Relaxed structures: Y on InAlP2(001)

The contact is strained to fit the semiconductor's face, in one or more orientations, and the learned potential PET-MAD chose the terminations. DFT then relaxed each cell, with the semiconductor's middle held.

A periodic cell with two interfaces (Al16In16P38Y25), relaxed in r2SCAN:
95
Lattice="4.0118 4.0118 0 -8.0236 8.0236 0 2.0555 -5.295 36.2397" pbc="T T T"
P -2.006 4.012 0
P 2.006 4.012 0
P -6.018 8.024 0
P -2.006 8.024 0
In -2.006 2.006 1.552
In 2.006 2.006 1.552
In -6.018 6.018 1.552
In -2.006 6.018 1.552
P 0 2.006 3.104
P -4.012 6.018 3.104
P 0 6.018 3.104
P -4.012 10.03 3.104
Al 0 0 4.398
Al -4.012 4.012 4.398
Al 0 4.012 4.398
Al -4.012 8.024 4.398
P -2.013 3.823 5.628
P 2.047 4.167 5.699
P -2.052 7.959 5.733
P -6.002 8.109 5.754
In -2.037 5.803 7.117
In -6.287 6.005 7.179
In 1.548 2.29 7.267
In -1.719 2.06 7.548
P 0.006 5.423 8.642
P -4.174 5.471 8.594
P 4.168 2.472 9.238
Y 2.25 0.388 9.5
Al -0.617 7.417 9.716
Al -0.725 3.486 9.859
Al -2.983 6.472 10.329
P 0.719 2.092 11.221
Y 2.753 4.064 11.214
Y -2.505 9.327 11.517
P -1.963 4.743 11.584
P -4.585 7.412 11.76
Al -3.755 3.158 12.127
P -2.598 1.434 13.243
P 0.026 -1.198 13.3
Y -0.573 3.412 13.528
Y 2.015 0.837 13.564
P -5.263 4.118 13.66
Y -3.24 6.09 13.805
Y -1.309 0.113 15.335
Y -6.713 5.544 15.427
Y -3.853 2.661 15.464
Y 0.727 2.071 17.238
Y -1.905 4.71 17.283
Y -4.65 7.473 17.332
Y 0.057 -1.26 18.648
Y -2.575 1.37 18.649
Y -5.336 4.113 18.62
Y -0.572 3.377 20.498
Y -3.311 6.102 20.498
Y 2.065 0.745 20.58
Y 1.468 -2.682 22.278
Y -1.347 0.138 22.301
Y -3.95 2.735 22.253
P -1.945 4.742 22.431
P 3.411 -0.603 22.543
P 0.72 2.071 22.553
P -2.707 1.53 24.372
Y -0.612 3.46 24.434
P -5.202 3.948 24.364
Y -3.285 6.029 24.424
Y 2.065 0.728 24.53
In 1.389 -2.177 25.566
In -1.287 -0.38 25.579
Y -3.958 2.74 26.564
In 3.988 -0.29 26.911
In 0.13 1.745 26.913
P -1.952 4.742 27.391
P 2.23 -3.317 27.928
P -2.126 0.76 27.931
P 2.058 0.726 28.18
Al -1.885 2.826 29.138
Al -2.021 6.653 29.138
Al 2.034 -1.368 29.321
Al 2.081 2.82 29.321
P -3.96 2.729 30.449
P 0.052 -1.283 30.6
P 4.082 -1.31 30.553
P 0.033 2.756 30.554
In 0.05 0.723 32.1
In 4.061 0.723 32.1
In -3.962 4.735 32.1
In 0.05 4.735 32.1
P 2.056 -3.289 33.652
P -1.956 0.723 33.652
P 2.056 0.723 33.652
P -1.956 4.735 33.652
Al 2.056 -1.283 34.946
Al -1.956 2.729 34.946
Al 2.056 2.729 34.946
Al -1.956 6.74 34.946
